Relaxed surfaces of Hf2Zr2C3 (C2/m)

Miller indices refer to the conventional cell with roughly a = 10.9 Å, b = 3.3 Å, c = 5.7 Å, beta = 99.5°. A slab's termination, or an adsorbate's site, needn't be the most stable one. Unless it was free, the lattice is the bulk crystal's, which may come from another functional.

A (001) slab (6 C, 4 Hf and 4 Zr atoms), relaxed in r2SCAN:
14
Lattice="3.3141 0 0 -1.6571 5.4553 0 0 0 24.8221" pbc="T T F"
Zr 1.657 4.403 7.623
C 0 3.078 8.206
Hf 1.657 1.539 8.96
C 0 0.027 9.54
Hf 0 4.013 10.274
C 1.657 2.499 10.985
Zr 0 1.111 11.662
Zr 1.657 3.396 13.16
C 0 2.008 13.837
Hf 1.657 0.494 14.548
C 1.657 4.48 15.282
Hf 0 2.968 15.863
C 1.657 1.429 16.616
Zr 0 0.104 17.199

A (001) slab with F added as an adsorbate (18 C, 1 F, 12 Hf and 12 Zr atoms), relaxed in r2SCAN with the first 21 atoms held:
43
Lattice="-4.9712 5.4553 0 -4.9712 -5.4553 0 0 0 24.8221" pbc="T T F"
Zr -6.628 -1.053 6.373
Zr -3.314 -1.053 6.373
Zr -4.971 4.403 6.373
C -4.971 -2.377 6.956
C -6.628 3.078 6.956
C -3.314 3.078 6.956
Hf -8.285 1.539 7.71
Hf -4.971 1.539 7.71
Hf -1.657 1.539 7.71
C -4.971 -5.428 8.29
C -6.628 0.027 8.29
C -3.314 0.027 8.29
Hf -8.285 -1.442 9.024
Hf -4.971 -1.442 9.024
Hf -1.657 -1.442 9.024
C -6.628 -2.956 9.735
C -3.314 -2.956 9.735
C -4.971 2.499 9.735
Zr -4.971 -4.344 10.412
Zr -6.628 1.111 10.412
Zr -3.314 1.111 10.412
Zr -6.625 -2.063 11.909
Zr -3.318 -2.063 11.909
Zr -4.971 3.408 11.905
C -4.971 -3.452 12.585
C -6.63 2.012 12.586
C -3.313 2.012 12.586
Hf -8.29 0.498 13.307
Hf -4.971 0.497 13.274
Hf -1.653 0.498 13.307
C -6.622 -0.976 14.036
C -3.32 -0.976 14.036
C -4.971 4.48 14.037
Hf -4.971 -2.491 14.621
Hf -6.627 2.962 14.611
Hf -3.316 2.962 14.611
C -4.971 1.433 15.337
C -8.3 1.452 15.385
C -1.643 1.452 15.385
Zr -6.6 0.081 15.932
Zr -3.342 0.081 15.932
Zr -4.971 -5.331 15.962
F -4.971 -1.197 16.777

A (001) slab (6 C, 4 Hf and 4 Zr atoms), relaxed in RPBE:
14
Lattice="3.339 0 0 -1.6695 5.4952 0 0 0 24.8752" pbc="T T F"
Zr 1.67 4.433 7.628
C 0 3.099 8.189
Hf 1.67 1.553 8.968
C 0 0.03 9.55
Hf 0 4.046 10.292
C 1.67 2.519 11.008
Zr 0 1.123 11.681
Zr 1.67 3.407 13.195
C 0 2.011 13.868
Hf 1.67 0.485 14.583
C 1.67 4.501 15.326
Hf 0 2.977 15.907
C 1.67 1.432 16.687
Zr 0 0.098 17.247

A (001) slab with O added as an adsorbate (18 C, 12 Hf, 1 O and 12 Zr atoms), relaxed in RPBE with the first 21 atoms held:
43
Lattice="-5.0085 5.4952 0 -5.0085 -5.4952 0 0 0 24.8752" pbc="T T F"
Zr -6.678 -1.062 6.378
Zr -3.339 -1.062 6.378
Zr -5.009 4.433 6.378
C -5.009 -2.396 6.939
C -6.678 3.099 6.939
C -3.339 3.099 6.939
Hf -8.348 1.553 7.718
Hf -5.009 1.553 7.718
Hf -1.67 1.553 7.718
C -5.009 -5.466 8.3
C -6.678 0.03 8.3
C -3.339 0.03 8.3
Hf -8.348 -1.449 9.042
Hf -5.009 -1.449 9.042
Hf -1.67 -1.449 9.042
C -6.678 -2.976 9.758
C -3.339 -2.976 9.758
C -5.009 2.519 9.758
Zr -5.009 -4.372 10.431
Zr -6.678 1.123 10.431
Zr -3.339 1.123 10.431
Zr -6.671 -2.087 11.945
Zr -3.346 -2.087 11.945
Zr -5.009 3.43 11.928
C -5.009 -3.473 12.618
C -6.683 2.022 12.617
C -3.334 2.022 12.617
Hf -5.009 0.507 13.285
Hf -8.356 0.506 13.365
Hf -1.661 0.506 13.364
C -6.678 -0.986 14.054
C -3.339 -0.986 14.054
C -5.009 4.515 14.091
Hf -6.672 2.97 14.644
Hf -3.345 2.97 14.644
Hf -5.009 -2.455 14.768
C -5.009 1.47 15.38
C -8.374 1.456 15.455
C -1.643 1.456 15.455
Zr -5.009 -5.346 16.022
Zr -6.576 0.048 15.998
Zr -3.441 0.048 15.998
O -5.008 -1.18 16.658

A (001) slab with H added as an adsorbate (18 C, 1 H, 12 Hf and 12 Zr atoms), relaxed in RPBE with the first 21 atoms held:
43
Lattice="-5.0085 5.4952 0 -5.0085 -5.4952 0 0 0 24.8752" pbc="T T F"
Zr -6.678 -1.062 6.378
Zr -3.339 -1.062 6.378
Zr -5.009 4.433 6.378
C -5.009 -2.396 6.939
C -6.678 3.099 6.939
C -3.339 3.099 6.939
Hf -8.348 1.553 7.718
Hf -5.009 1.553 7.718
Hf -1.67 1.553 7.718
C -5.009 -5.466 8.3
C -6.678 0.03 8.3
C -3.339 0.03 8.3
Hf -8.348 -1.449 9.042
Hf -5.009 -1.449 9.042
Hf -1.67 -1.449 9.042
C -6.678 -2.976 9.758
C -3.339 -2.976 9.758
C -5.009 2.519 9.758
Zr -5.009 -4.372 10.431
Zr -6.678 1.123 10.431
Zr -3.339 1.123 10.431
Zr -6.678 -2.076 11.943
Zr -3.333 -2.089 11.947
Zr -5.014 3.406 11.947
C -5.007 -3.475 12.616
C -6.678 2.008 12.609
C -3.34 2.02 12.616
Hf -8.343 0.497 13.345
Hf -5.014 0.497 13.345
Hf -1.67 0.489 13.318
C -6.678 -0.99 14.085
C -3.341 -0.99 14.063
C -5.007 4.505 14.063
Hf -5.011 -2.521 14.661
Hf -6.678 3 14.69
Hf -3.337 2.975 14.661
C -1.67 1.437 15.419
C -8.336 1.452 15.449
C -5.02 1.452 15.449
Zr -5.029 -5.417 15.979
Zr -6.678 0.122 16.01
Zr -3.318 0.078 15.979
H -1.67 -1.244 16.527

A (001) slab with OH added as an adsorbate (18 C, 1 H, 12 Hf, 1 O and 12 Zr atoms), relaxed in RPBE with the first 21 atoms held:
44
Lattice="-5.0085 5.4952 0 -5.0085 -5.4952 0 0 0 24.8752" pbc="T T F"
Zr -6.678 -1.062 6.378
Zr -3.339 -1.062 6.378
Zr -5.009 4.433 6.378
C -5.009 -2.396 6.939
C -6.678 3.099 6.939
C -3.339 3.099 6.939
Hf -8.348 1.553 7.718
Hf -5.009 1.553 7.718
Hf -1.67 1.553 7.718
C -5.009 -5.466 8.3
C -6.678 0.03 8.3
C -3.339 0.03 8.3
Hf -8.348 -1.449 9.042
Hf -5.009 -1.449 9.042
Hf -1.67 -1.449 9.042
C -6.678 -2.976 9.758
C -3.339 -2.976 9.758
C -5.009 2.519 9.758
Zr -5.009 -4.372 10.431
Zr -6.678 1.123 10.431
Zr -3.339 1.123 10.431
Zr -6.682 -2.087 11.943
Zr -3.339 -2.074 11.94
Zr -5.004 3.408 11.943
C -5.01 -3.477 12.616
C -6.677 2.018 12.616
C -3.339 2.01 12.614
Hf -8.348 0.491 13.314
Hf -5.004 0.495 13.346
Hf -1.674 0.495 13.346
C -6.681 -0.99 14.075
C -3.339 -0.99 14.079
C -5.006 4.505 14.075
Hf -5.008 -2.52 14.655
Hf -6.679 2.975 14.656
Hf -3.339 2.986 14.671
C -8.348 1.445 15.402
C -4.988 1.459 15.461
C -1.691 1.458 15.461
Zr -4.973 -5.415 15.991
Zr -6.714 0.08 15.991
Zr -3.34 0.116 16.008
O -8.347 -1.168 16.948
H -3.339 3.577 17.56

A (001) slab with O added as an adsorbate (12 C, 8 Hf, 1 O and 8 Zr atoms), relaxed in r2SCAN with the first 18 atoms held:
29
Lattice="1.6571 5.4553 0 -6.6282 0 0 0 0 24.8221" pbc="T T F"
Zr -4.971 4.403 6.373
Zr -1.657 4.403 6.373
C -3.314 3.078 6.956
C 0 3.078 6.956
Hf -4.971 1.539 7.71
Hf -1.657 1.539 7.71
C -3.314 0.027 8.29
C 0 0.027 8.29
Hf -3.314 4.013 9.024
Hf 0 4.013 9.024
C -4.971 2.499 9.735
C -1.657 2.499 9.735
Zr -3.314 1.111 10.412
Zr 0 1.111 10.412
Zr -4.971 3.396 11.91
Zr -1.657 3.396 11.91
C -3.314 2.008 12.587
C 0 2.008 12.587
Hf -4.965 0.514 13.271
Hf -1.672 0.519 13.352
C -4.972 4.482 14.021
C -1.658 4.484 14.023
Hf -0.007 2.939 14.593
Hf -3.305 3.009 14.743
C -4.98 1.457 15.33
C -1.648 1.46 15.396
Zr -6.544 0.055 15.953
Zr -3.404 0.055 15.961
O -3.316 4.27 16.564

A (001) slab with H added as an adsorbate (12 C, 1 H, 8 Hf and 8 Zr atoms), relaxed in r2SCAN with the first 18 atoms held:
29
Lattice="1.6571 5.4553 0 -6.6282 0 0 0 0 24.8221" pbc="T T F"
Zr -4.971 4.403 6.373
Zr -1.657 4.403 6.373
C -3.314 3.078 6.956
C 0 3.078 6.956
Hf -4.971 1.539 7.71
Hf -1.657 1.539 7.71
C -3.314 0.027 8.29
C 0 0.027 8.29
Hf -3.314 4.013 9.024
Hf 0 4.013 9.024
C -4.971 2.499 9.735
C -1.657 2.499 9.735
Zr -3.314 1.111 10.412
Zr 0 1.111 10.412
Zr -4.971 3.396 11.91
Zr -1.657 3.396 11.91
C -3.314 2.008 12.587
C 0 2.008 12.587
Hf -4.964 0.5 13.294
Hf -1.664 0.506 13.312
C -4.97 4.48 14.027
C -1.658 4.482 14.028
Hf -3.308 2.983 14.643
Hf -0.006 2.958 14.611
C -4.976 1.436 15.363
C -1.653 1.462 15.385
Zr -3.326 0.097 15.94
Zr 0.01 0.088 15.931
H -3.314 4.227 16.461

A (001) slab with OH added as an adsorbate (12 C, 1 H, 8 Hf, 1 O and 8 Zr atoms), relaxed in r2SCAN with the first 18 atoms held:
30
Lattice="1.6571 5.4553 0 -6.6282 0 0 0 0 24.8221" pbc="T T F"
Zr -4.971 4.403 6.373
Zr -1.657 4.403 6.373
C -3.314 3.078 6.956
C 0 3.078 6.956
Hf -4.971 1.539 7.71
Hf -1.657 1.539 7.71
C -3.314 0.027 8.29
C 0 0.027 8.29
Hf -3.314 4.013 9.024
Hf 0 4.013 9.024
C -4.971 2.499 9.735
C -1.657 2.499 9.735
Zr -3.314 1.111 10.412
Zr 0 1.111 10.412
Zr -4.971 3.396 11.91
Zr -1.657 3.396 11.91
C -3.314 2.008 12.587
C 0 2.008 12.587
Hf -4.976 0.506 13.313
Hf -1.652 0.505 13.295
C -4.976 4.48 14.032
C -1.652 4.484 14.038
Hf -3.323 2.957 14.615
Hf 0.007 2.972 14.638
C -1.657 1.443 15.358
C -4.972 1.475 15.403
Zr -3.299 0.081 15.943
Zr -0.016 0.08 15.943
O -0.001 4.228 16.788
H 0.022 3.508 17.422

A (001) slab with O added as an adsorbate (18 C, 12 Hf, 1 O and 12 Zr atoms), relaxed in r2SCAN with the first 21 atoms held:
43
Lattice="-4.9712 5.4553 0 -4.9712 -5.4553 0 0 0 24.8221" pbc="T T F"
Zr -6.628 -1.053 6.373
Zr -3.314 -1.053 6.373
Zr -4.971 4.403 6.373
C -4.971 -2.377 6.956
C -6.628 3.078 6.956
C -3.314 3.078 6.956
Hf -8.285 1.539 7.71
Hf -4.971 1.539 7.71
Hf -1.657 1.539 7.71
C -4.971 -5.428 8.29
C -6.628 0.027 8.29
C -3.314 0.027 8.29
Hf -8.285 -1.442 9.024
Hf -4.971 -1.442 9.024
Hf -1.657 -1.442 9.024
C -6.628 -2.956 9.735
C -3.314 -2.956 9.735
C -4.971 2.499 9.735
Zr -4.971 -4.344 10.412
Zr -6.628 1.111 10.412
Zr -3.314 1.111 10.412
Zr -6.623 -2.063 11.912
Zr -3.32 -2.063 11.912
Zr -4.971 3.413 11.896
C -4.971 -3.442 12.584
C -6.634 2.015 12.59
C -3.309 2.015 12.59
Hf -8.294 0.51 13.329
Hf -4.971 0.512 13.251
Hf -1.649 0.509 13.329
C -6.629 -0.973 14.012
C -3.313 -0.973 14.012
C -4.971 4.487 14.05
Hf -6.621 2.955 14.604
Hf -3.321 2.955 14.604
Hf -4.971 -2.433 14.723
C -4.971 1.453 15.318
C -8.313 1.45 15.387
C -1.63 1.45 15.387
Zr -6.534 0.045 15.946
Zr -3.409 0.045 15.946
Zr -4.971 -5.307 15.974
O -4.971 -1.187 16.557

A (001) slab with H added as an adsorbate (18 C, 1 H, 12 Hf and 12 Zr atoms), relaxed in r2SCAN with the first 21 atoms held:
43
Lattice="-4.9712 5.4553 0 -4.9712 -5.4553 0 0 0 24.8221" pbc="T T F"
Zr -6.628 -1.053 6.373
Zr -3.314 -1.053 6.373
Zr -4.971 4.403 6.373
C -4.971 -2.377 6.956
C -6.628 3.078 6.956
C -3.314 3.078 6.956
Hf -8.285 1.539 7.71
Hf -4.971 1.539 7.71
Hf -1.657 1.539 7.71
C -4.971 -5.428 8.29
C -6.628 0.027 8.29
C -3.314 0.027 8.29
Hf -8.285 -1.442 9.024
Hf -4.971 -1.442 9.024
Hf -1.657 -1.442 9.024
C -6.628 -2.956 9.735
C -3.314 -2.956 9.735
C -4.971 2.499 9.735
Zr -4.971 -4.344 10.412
Zr -6.628 1.111 10.412
Zr -3.314 1.111 10.412
Zr -6.633 -2.063 11.913
Zr -3.314 -2.051 11.91
Zr -4.967 3.392 11.913
C -4.972 -3.442 12.587
C -6.627 2.014 12.587
C -3.314 2.002 12.578
Hf -8.285 0.495 13.284
Hf -4.966 0.502 13.308
Hf -1.662 0.502 13.308
C -6.627 -0.975 14.024
C -3.314 -0.975 14.042
C -4.972 4.48 14.024
Hf -4.969 -2.492 14.617
Hf -6.63 2.963 14.617
Hf -3.314 2.983 14.639
C -8.285 1.427 15.353
C -4.959 1.449 15.38
C -1.669 1.449 15.38
Zr -4.956 -5.372 15.931
Zr -6.643 0.084 15.931
Zr -3.314 0.123 15.962
H -8.287 -1.233 16.454

A (001) slab with OH added as an adsorbate (18 C, 1 H, 12 Hf, 1 O and 12 Zr atoms), relaxed in r2SCAN with the first 21 atoms held:
44
Lattice="-4.9712 5.4553 0 -4.9712 -5.4553 0 0 0 24.8221" pbc="T T F"
Zr -6.628 -1.053 6.373
Zr -3.314 -1.053 6.373
Zr -4.971 4.403 6.373
C -4.971 -2.377 6.956
C -6.628 3.078 6.956
C -3.314 3.078 6.956
Hf -8.285 1.539 7.71
Hf -4.971 1.539 7.71
Hf -1.657 1.539 7.71
C -4.971 -5.428 8.29
C -6.628 0.027 8.29
C -3.314 0.027 8.29
Hf -8.285 -1.442 9.024
Hf -4.971 -1.442 9.024
Hf -1.657 -1.442 9.024
C -6.628 -2.956 9.735
C -3.314 -2.956 9.735
C -4.971 2.499 9.735
Zr -4.971 -4.344 10.412
Zr -6.628 1.111 10.412
Zr -3.314 1.111 10.412
Zr -3.311 -2.061 11.91
Zr -6.628 -2.047 11.907
Zr -4.975 3.394 11.91
C -4.969 -3.442 12.587
C -6.628 2.005 12.583
C -3.316 2.013 12.587
Hf -8.28 0.502 13.311
Hf -4.977 0.502 13.311
Hf -1.657 0.498 13.277
C -6.628 -0.974 14.037
C -3.312 -0.973 14.03
C -4.973 4.482 14.03
Hf -4.973 -2.492 14.614
Hf -6.628 2.977 14.633
Hf -3.312 2.963 14.614
C -1.657 1.432 15.339
C -8.264 1.457 15.393
C -4.993 1.457 15.393
Zr -5.001 -5.377 15.937
Zr -3.285 0.079 15.937
Zr -6.628 0.119 15.961
O -1.657 -1.224 16.783
H -6.631 3.513 17.422

A (31-1) slab (15 C, 10 Hf and 10 Zr atoms), relaxed in r2SCAN:
35
Lattice="6.6234 0 0 3.2685 6.6173 0 0 0 24.4738" pbc="T T F"
Zr 5.059 1.727 7.53
C 6.607 0.031 7.553
C 3.299 3.33 7.578
C 6.631 3.297 7.571
Hf 1.604 1.729 7.719
Zr 4.876 4.908 7.658
Hf 8.347 4.934 7.688
C 1.658 1.683 9.889
Zr 6.645 3.376 9.883
C 4.946 4.984 9.892
C 8.288 4.989 9.889
Hf 3.348 6.603 9.896
Hf 3.257 3.361 9.956
Zr 6.533 6.57 9.958
C 0.026 0.025 12.236
C 3.339 0.041 12.238
Hf 1.75 1.648 12.215
C 3.317 3.341 12.237
Zr 8.307 5.048 12.156
Zr 4.95 1.635 12.317
Hf 4.884 5.035 12.259
Zr 0.1 0.113 14.515
Hf 3.376 3.321 14.518
Hf 3.285 0.08 14.578
C 1.687 1.699 14.582
C 4.968 1.694 14.585
Zr 6.612 3.306 14.591
C 4.975 5 14.585
Hf 4.91 1.749 16.786
Zr 1.757 1.774 16.816
Hf 5.029 4.953 16.755
C 3.381 0.035 16.921
C 3.334 3.353 16.896
C 6.626 3.386 16.902
Zr 8.197 4.956 16.944

A (001) slab (9 C, 6 Hf and 6 Zr atoms), relaxed in r2SCAN:
21
Lattice="3.3141 0 0 -1.6571 5.4553 0 0 0 30.4778" pbc="T T F"
Zr 1.657 4.395 7.626
C 0 3.072 8.206
Hf 1.657 1.533 8.962
C 0 0.024 9.54
Hf 0 4.013 10.275
C 1.657 2.494 10.989
Zr 0 1.111 11.663
Zr 1.657 3.409 13.155
C 0 2.023 13.835
Hf 1.657 0.533 14.618
C 1.657 4.507 15.239
Hf 0 3.025 15.86
C 1.657 1.535 16.643
Zr 0 0.15 17.323
Zr 1.657 2.448 18.814
C 0 1.064 19.489
Hf 0 5.001 20.203
C 1.657 3.534 20.937
Hf 0 2.025 21.516
C 1.657 0.487 22.272
Zr 1.657 4.619 22.852

A (101) slab (15 C, 10 Hf and 10 Zr atoms), relaxed in r2SCAN:
35
Lattice="3.3141 0 0 0 13.1385 0 0 0 24.5452" pbc="T T F"
C 1.657 8.232 7.549
C 1.657 1.617 7.618
Zr 0 6.752 7.637
Hf 0 9.926 7.592
C 1.657 11.46 7.607
Zr 0 3.103 7.656
Hf 0 13.073 7.746
Hf 1.657 1.645 9.915
C 0 3.278 9.869
Hf 1.657 4.907 9.927
C 0 6.615 9.867
Zr 1.657 8.177 9.934
Zr 1.657 11.567 10.007
C 0 13.11 9.963
Hf 0 6.622 12.129
Zr 0 3.412 12.224
C 1.657 4.939 12.203
C 1.657 8.215 12.273
C 1.657 11.49 12.342
Zr 0 13.017 12.321
Hf 0 9.807 12.416
Zr 1.657 4.862 14.539
Hf 1.657 1.646 14.63
C 0 3.319 14.582
Zr 1.657 8.252 14.611
Hf 1.657 11.522 14.618
C 0 0.012 14.676
C 0 9.814 14.679
Hf 0 3.356 16.799
Zr 0 0.188 16.889
C 1.657 1.674 16.928
C 1.657 4.969 16.938
Zr 0 9.677 16.908
Hf 0 6.503 16.953
C 1.657 8.197 16.996

A (201) slab (12 C, 8 Hf and 8 Zr atoms), relaxed in r2SCAN:
28
Lattice="3.3141 0 0 -1.6571 8.5436 0 0 0 28.4758" pbc="T T F"
Zr 1.657 4.298 7.607
C 0 5.729 7.92
Hf 1.657 7.358 8.404
C 1.657 0.274 8.817
Hf 0 1.842 9.29
C 1.657 3.521 9.682
Zr 0 5.017 10.183
Zr 0 8.349 11.143
C 0 1.294 11.493
Hf 1.657 2.927 11.886
C 0 4.446 12.434
Hf 1.657 5.969 12.955
C 0 7.621 13.35
Zr 0 0.567 13.764
Zr 0 3.888 14.712
C 1.657 5.378 15.126
Hf 0 7.03 15.521
C 0 0.008 16.042
Hf 1.657 1.527 16.59
C 0 3.16 16.983
Zr 1.657 4.649 17.333
Zr 1.657 7.981 18.292
C 1.657 0.934 18.794
Hf 0 2.613 19.185
C 1.657 4.18 19.659
Hf 0 5.64 20.072
C 1.657 7.269 20.556
Zr 1.657 0.156 20.869

A (20-3) slab (18 C, 12 Hf and 12 Zr atoms), relaxed in r2SCAN:
42
Lattice="3.3141 0 0 1.6571 16.422 0 0 0 27.547" pbc="T T F"
Zr 3.314 9.667 7.61
Hf 1.657 12.456 8.196
C 1.657 8.577 8.578
C 3.314 11.34 9.101
Zr 1.657 4.495 9.466
C 1.657 13.934 9.704
Hf 3.314 7.389 9.82
Hf 1.657 10.101 10.257
C 3.314 3.453 10.472
Zr 3.314 12.99 10.766
C 1.657 6.165 10.895
Zr 1.657 15.64 11.212
C 3.314 8.976 11.423
Hf 1.657 2.275 11.73
Hf 3.314 5.057 12.086
C 3.314 14.659 12.365
Zr 1.657 7.92 12.529
C 3.314 1.074 12.761
Zr 3.314 10.6 13.154
C 1.657 3.888 13.285
Hf 1.657 13.518 13.69
Hf 3.314 16.319 13.857
C 1.657 9.527 14.262
Zr 3.314 2.815 14.393
C 3.314 12.341 14.786
Zr 1.657 5.495 15.018
C 1.657 15.178 15.182
Hf 3.314 8.359 15.461
Hf 1.657 11.14 15.817
C 3.314 4.439 16.124
Zr 3.314 14.197 16.335
C 1.657 7.25 16.652
Zr 3.314 0.425 16.781
C 3.314 9.963 17.075
Hf 1.657 3.315 17.29
Hf 3.314 6.026 17.727
C 3.314 15.903 17.843
Zr 1.657 8.92 18.081
C 3.314 2.075 18.446
C 1.657 4.838 18.969
Hf 1.657 0.959 19.351
Zr 3.314 3.749 19.937

A (31-2) slab (18 C, 12 Hf and 12 Zr atoms), relaxed in r2SCAN:
42
Lattice="7.3806 0 0 2.2151 7.0808 0 0 0 26.1051" pbc="T T F"
Zr 3.104 0.433 7.523
C 7.302 6.828 7.801
C 4.439 5.613 8.136
Hf 2.119 6.271 8.085
Hf 6.642 4.946 8.567
C 1.508 4.257 8.671
Zr 3.608 3.615 8.881
Zr 0.839 2.146 9.444
C 2.966 1.419 9.529
Hf 5.149 0.656 9.926
C 7.356 0.026 10.077
Hf 4.405 6.457 10.343
C 6.616 5.695 10.625
Zr 8.807 4.978 10.875
Zr 5.963 3.58 11.42
C 8.117 2.869 11.579
Hf 2.939 2.109 11.885
C 5.147 1.481 12.073
Hf 7.36 0.851 12.259
C 2.191 0.082 12.549
Zr 6.553 6.444 12.738
Zr 3.726 5.059 13.367
C 5.873 4.34 13.556
Hf 8.084 3.57 13.846
C 2.918 2.941 14.032
Hf 5.126 2.313 14.22
C 7.328 1.553 14.526
Zr 2.102 0.842 14.685
Zr 8.854 6.525 15.23
C 3.663 5.807 15.481
Hf 5.874 5.046 15.762
C 8.089 4.395 16.029
Hf 2.916 3.766 16.179
C 5.098 3.003 16.576
Zr 7.225 2.276 16.661
Zr 4.456 0.807 17.224
C 6.556 0.165 17.434
Hf 3.638 6.557 17.538
Hf 8.161 5.231 18.021
C 5.841 5.889 17.969
C 2.978 4.674 18.304
Zr 4.96 3.989 18.582

A (51-2) slab (21 C, 14 Hf and 14 Zr atoms), relaxed in r2SCAN:
49
Lattice="7.4192 0 0 2.2548 8.4697 0 0 0 25.8999" pbc="T T F"
Hf 2.155 7.56 7.602
C 7.561 6.848 7.779
Zr 5.328 6.27 7.969
C 2.953 5.645 8.073
Zr 8.171 4.864 8.274
C 5.926 4.243 8.504
Hf 3.798 3.631 8.794
Hf 6.574 2.164 9.238
C 4.45 1.497 9.351
Zr 2.254 0.713 9.556
C 9.632 8.465 9.562
Zr 7.393 7.853 9.779
C 5.22 7.065 10.041
Hf 3.066 6.371 10.308
Hf 5.892 4.902 10.797
C 3.725 4.234 10.918
Zr 1.518 3.462 11.218
C 6.664 2.777 11.327
Zr 4.403 2.132 11.505
C 2.207 1.356 11.718
Hf 7.48 0.694 11.905
Hf 5.132 7.68 12.362
C 2.983 7.01 12.515
Zr 8.197 6.26 12.812
C 5.939 5.581 12.95
Zr 3.68 4.902 13.088
C 1.475 4.153 13.385
Hf 6.746 3.483 13.538
Hf 2.142 1.999 13.995
C 7.416 1.337 14.182
Zr 5.22 0.561 14.395
C 5.213 8.386 14.573
Zr 2.94 7.7 14.682
C 8.152 6.929 14.982
Hf 5.985 6.261 15.102
Hf 1.393 4.792 15.592
C 6.658 4.097 15.859
Zr 4.484 3.31 16.121
Zr 7.369 1.98 16.344
C 2.245 2.697 16.338
C 5.172 1.196 16.549
Hf 3.049 0.529 16.662
Hf 8.08 7.532 17.106
C 5.952 6.92 17.396
Zr 3.707 6.299 17.626
C 1.505 5.518 17.827
Zr 6.549 4.893 17.931
C 4.316 4.314 18.121
Hf 2.304 3.603 18.298

A (100) slab (18 C, 12 Hf and 12 Zr atoms), relaxed in r2SCAN:
42
Lattice="5.7346 0 0 0 6.6282 0 0 0 31.1404" pbc="T T F"
C 5.713 6.627 7.799
Hf 0.871 1.58 8.889
Hf 0.871 5.047 8.89
Zr 3.874 6.627 8.889
Zr 3.799 3.314 8.956
C 1.833 0 10.197
C 4.741 1.679 10.166
C 1.896 3.313 10.167
C 4.742 4.948 10.167
Zr 2.766 1.643 11.459
Hf 0.045 3.314 11.502
Zr 2.766 4.984 11.459
Hf 0.012 0 11.571
C 0.895 1.658 12.879
C 0.896 4.97 12.881
Hf 1.76 0 14.239
Hf 1.757 3.314 14.235
Zr 4.764 1.658 14.308
Zr 4.763 4.97 14.305
C 5.655 0 15.567
C 2.78 1.657 15.574
C 5.661 3.314 15.567
C 2.786 4.971 15.574
Zr 3.678 0.001 16.836
Zr 3.677 3.313 16.833
Hf 0.95 1.658 16.905
Hf 0.947 4.971 16.901
C 1.811 0.001 18.26
C 1.812 3.314 18.262
Hf 2.661 1.657 19.638
Hf 2.694 4.972 19.569
Zr 5.676 3.328 19.681
Zr 5.675 6.616 19.682
C 0.874 4.971 20.944
C 3.699 0.023 20.973
C 0.81 1.658 20.974
C 3.7 3.293 20.974
Zr 4.642 1.657 22.185
Hf 1.836 3.391 22.252
Zr 4.568 4.972 22.251
Hf 1.836 6.553 22.251
C 2.728 4.973 23.341

A (10-1) slab (12 C, 8 Hf and 8 Zr atoms), relaxed in r2SCAN:
28
Lattice="3.3141 0 0 0 11.4556 0 0 0 25.6191" pbc="T T F"
Zr 1.657 4.845 7.588
Hf 0 7.699 7.702
C 0 3.931 8.722
C 1.657 6.747 8.778
C 0 9.407 8.95
Hf 0 5.725 10.122
Zr 1.657 8.652 10.149
Hf 1.657 2.975 10.163
Zr 0 11.339 10.156
C 0 1.955 11.386
C 1.657 4.811 11.461
C 1.657 10.561 11.458
Hf 1.657 0.987 12.659
Zr 0 3.941 12.723
Zr 1.657 6.706 12.896
Hf 0 9.659 12.96
C 0 0.086 14.161
C 0 5.835 14.158
C 1.657 8.691 14.233
Zr 0 1.994 15.47
Hf 1.657 4.922 15.497
Hf 0 7.671 15.456
Zr 1.657 10.763 15.463
C 1.657 1.24 16.669
C 0 3.899 16.841
C 1.657 6.716 16.898
Hf 1.657 2.948 17.917
Zr 0 5.802 18.031

A (310) slab (15 C, 10 Hf and 10 Zr atoms), relaxed in r2SCAN:
35
Lattice="5.7346 0 0 0.9022 7.3252 0 0 0 26.6779" pbc="T T F"
Zr 4.201 1.12 7.508
C 5.005 3.018 7.923
Hf 5.798 5.155 8.303
C 0.047 0.041 8.391
Hf 0.95 2.161 8.953
C 1.856 4.276 9.126
Zr 2.775 6.291 9.39
Zr 3.848 3.305 9.847
C 4.798 5.369 10.243
Hf 4.874 0.132 10.623
C 5.739 2.257 10.915
Hf 0.877 4.393 11.243
C 1.905 6.493 11.498
Zr 1.873 1.203 11.903
Zr 3.867 5.54 12.334
C 3.863 0.266 12.722
Hf 4.866 2.383 13.043
C 5.735 4.498 13.339
Hf 0.869 6.613 13.635
C 0.97 1.406 13.956
Zr 1.867 3.456 14.344
Zr 2.96 0.469 14.775
C 3.83 2.503 15.18
Hf 4.857 4.604 15.435
C 5.73 6.739 15.763
Hf 5.693 1.539 16.055
C 0.937 3.627 16.435
Zr 1.887 5.692 16.831
Zr 2.96 2.706 17.288
C 3.879 4.72 17.551
Hf 4.784 6.836 17.725
C 4.786 1.63 18.287
Hf 5.671 3.842 18.375
C 6.465 5.978 18.755
Zr 0.632 0.551 19.169

A (401) slab (15 C, 10 Hf and 10 Zr atoms), relaxed in r2SCAN with the first 14 atoms held:
35
Lattice="3.3141 0 0 -1.6571 13.4907 0 0 0 26.8921" pbc="T T F"
Hf 1.657 9.192 11.401
C 1.657 5.088 11.739
Zr 1.657 1.139 12.074
C 0 10.518 12.303
Zr 0 6.406 12.531
C 0 2.457 12.866
Hf 1.657 11.844 13.204
Hf 1.657 3.933 13.688
C 0 13.32 14.026
Zr 0 9.371 14.361
C 0 5.259 14.59
Zr 0 1.147 14.818
C 1.657 10.689 15.153
Hf 1.657 6.585 15.491
Zr 1.657 11.683 7.621
C 0 12.998 8.283
Hf 0 9.007 8.698
Hf 0 0.917 9.201
C 1.657 10.336 9.426
Zr 1.657 6.37 9.848
C 1.657 2.25 9.993
Zr 0 11.703 10.306
C 0 7.713 10.536
Hf 0 3.584 10.905
Hf 0 12.19 15.969
C 0 8.031 16.292
Zr 0 4.083 16.586
C 0 0.02 16.906
Zr 1.657 9.324 17.14
C 1.657 5.32 17.423
Hf 1.657 1.331 17.691
Hf 0 6.91 18.317
C 0 2.775 18.578
C 1.657 8.119 18.841
Zr 1.657 4.071 19.257
